Relaxed structures: Fd-3m C(100) on P41212 SiO2(001)

4 cells of C(100) on 1 of SiO2(001), with [01-1] along [100]; the film is strained by −1.6% and −1.6% in the plane and +0.4% along its normal. The learned potential PET-MAD placed the film on the substrate, for up to three pairs of terminations. DFT then relaxed up to 6 Å on each side of the interface, with the rest of the substrate held and the rest of the film rigid, and the same atoms of each slab alone.

The strained slab of Fd-3m C(100) alone (C64H8), relaxed in r2SCAN+rVV10:
72
Lattice="4.9536 0 0 0 4.9536 0 0 0 28" pbc="T T F"
C 1.325 1.427 6.88
C 3.802 1.427 6.878
C 1.325 2.802 6.88
C 3.806 2.802 6.877
C 0.086 0.958 7.568
C 2.564 0.958 7.57
C 0.087 3.27 7.572
C 2.566 3.267 7.568
C 0.091 4.593 8.38
C 2.567 4.588 8.379
C 0.086 2.112 8.627
C 2.56 2.114 8.628
C 1.329 4.593 9.328
C 3.806 4.589 9.328
C 1.323 2.114 9.467
C 3.8 2.112 9.464
C 1.326 0.863 10.296
C 3.803 0.861 10.295
C 1.326 3.367 10.295
C 3.803 3.364 10.294
C 0.087 0.876 11.187
C 2.564 0.876 11.187
C 0.087 3.352 11.187
C 2.564 3.352 11.187
C 0.088 2.114 12.081
C 2.565 2.114 12.081
C 0.088 4.591 12.081
C 2.565 4.591 12.081
C 1.326 2.114 12.973
C 3.803 2.114 12.973
C 1.326 4.591 12.973
C 3.803 4.591 12.973
C 1.326 0.876 13.867
C 3.803 0.876 13.867
C 1.326 3.353 13.867
C 3.803 3.353 13.867
C 0.087 0.876 14.76
C 2.564 0.876 14.76
C 0.087 3.352 14.76
C 2.564 3.352 14.76
C 0.088 2.114 15.653
C 2.565 2.114 15.653
C 0.088 4.591 15.653
C 2.565 4.591 15.653
C 1.326 2.114 16.542
C 3.803 2.114 16.542
C 1.326 4.59 16.542
C 3.803 4.59 16.542
C 1.327 0.875 17.433
C 3.803 0.875 17.433
C 1.327 3.352 17.433
C 3.803 3.352 17.433
C 0.089 0.873 18.319
C 2.565 0.873 18.319
C 0.089 3.35 18.319
C 2.565 3.35 18.319
C 0.089 2.11 19.222
C 2.566 2.11 19.222
C 0.089 4.587 19.222
C 2.566 4.587 19.222
C 1.328 2.261 20.059
C 3.805 2.261 20.059
C 1.328 4.738 20.059
C 3.805 4.738 20.059
H 1.322 0.794 20.298
H 3.799 0.794 20.298
H 1.322 3.271 20.298
H 3.799 3.271 20.298
H 1.334 1.889 21.086
H 3.811 1.889 21.086
H 1.334 4.366 21.086
H 3.811 4.366 21.086

The interface (C64H8O22Si11), relaxed in r2SCAN+rVV10:
105
Lattice="4.9536 0 0 0 4.9536 0 0 0 48" pbc="T T F"
O 3.043 1.301 7.03
Si 1.907 0.943 7.956
O 1.261 4.457 8.255
O 1.221 1.936 9.027
Si 1.504 3.454 9.502
O 3.039 3.633 9.975
O 0.56 3.786 10.763
Si 3.986 3.989 11.23
O 3.769 0.571 11.673
O 3.651 3.046 12.495
Si 3.441 1.513 12.944
O 1.908 1.302 13.394
O 4.385 1.174 14.208
Si 0.964 0.964 14.658
O 1.174 4.385 15.108
O 1.302 1.908 15.922
Si 1.513 3.441 16.372
O 3.046 3.651 16.822
O 0.569 3.779 17.636
Si 3.989 3.989 18.086
O 3.779 0.569 18.536
O 3.651 3.046 19.35
Si 3.441 1.513 19.8
O 1.904 1.282 20.233
O 4.38 1.19 21.072
Si 0.964 0.951 21.502
O 1.143 4.363 21.94
O 1.351 1.885 22.759
Si 1.449 3.428 23.217
O 2.911 3.777 23.789
O 0.436 3.699 24.434
Si 3.909 3.455 25.009
O 3.729 1.858 25.383
C 3.769 1.208 26.622
C 3.771 4.493 26.587
C 1.297 1.073 26.775
C 1.296 4.65 26.807
C 0.044 1.53 27.467
C 2.547 1.524 27.473
C 0.04 4.177 27.464
C 2.551 4.171 27.459
C 0.055 2.854 28.281
C 2.536 2.851 28.279
C 0.026 0.379 28.484
C 2.561 0.374 28.486
C 1.296 2.852 29.214
C 3.771 2.852 29.221
C 1.294 0.377 29.317
C 3.771 0.373 29.349
C 1.294 1.624 30.166
C 3.771 1.625 30.177
C 1.294 4.081 30.164
C 3.771 4.077 30.178
C 0.056 1.613 31.063
C 2.533 1.613 31.063
C 0.056 4.09 31.063
C 2.533 4.09 31.063
C 0.056 0.375 31.957
C 2.533 0.375 31.957
C 0.056 2.852 31.957
C 2.533 2.852 31.957
C 1.294 0.375 32.85
C 3.771 0.375 32.85
C 1.294 2.852 32.85
C 3.771 2.852 32.85
C 1.295 1.613 33.743
C 3.771 1.613 33.743
C 1.295 4.09 33.743
C 3.771 4.09 33.743
C 0.056 1.613 34.636
C 2.533 1.613 34.636
C 0.056 4.09 34.636
C 2.533 4.09 34.636
C 0.056 0.375 35.529
C 2.533 0.375 35.529
C 0.056 2.852 35.529
C 2.533 2.852 35.529
C 1.295 0.374 36.418
C 3.771 0.374 36.418
C 1.295 2.851 36.418
C 3.771 2.851 36.418
C 1.295 1.613 37.309
C 3.772 1.613 37.309
C 1.295 4.09 37.309
C 3.772 4.09 37.309
C 0.057 1.611 38.196
C 2.534 1.611 38.196
C 0.057 4.088 38.196
C 2.534 4.088 38.196
C 0.057 0.37 39.098
C 2.534 0.37 39.098
C 0.057 2.847 39.098
C 2.534 2.847 39.098
C 1.296 0.522 39.935
C 3.773 0.522 39.935
C 1.296 2.999 39.935
C 3.773 2.999 39.935
H 1.29 1.532 40.174
H 3.767 1.532 40.174
H 1.29 4.008 40.174
H 3.767 4.008 40.174
H 1.302 0.15 40.962
H 3.779 0.15 40.962
H 1.302 2.627 40.962
H 3.779 2.627 40.962
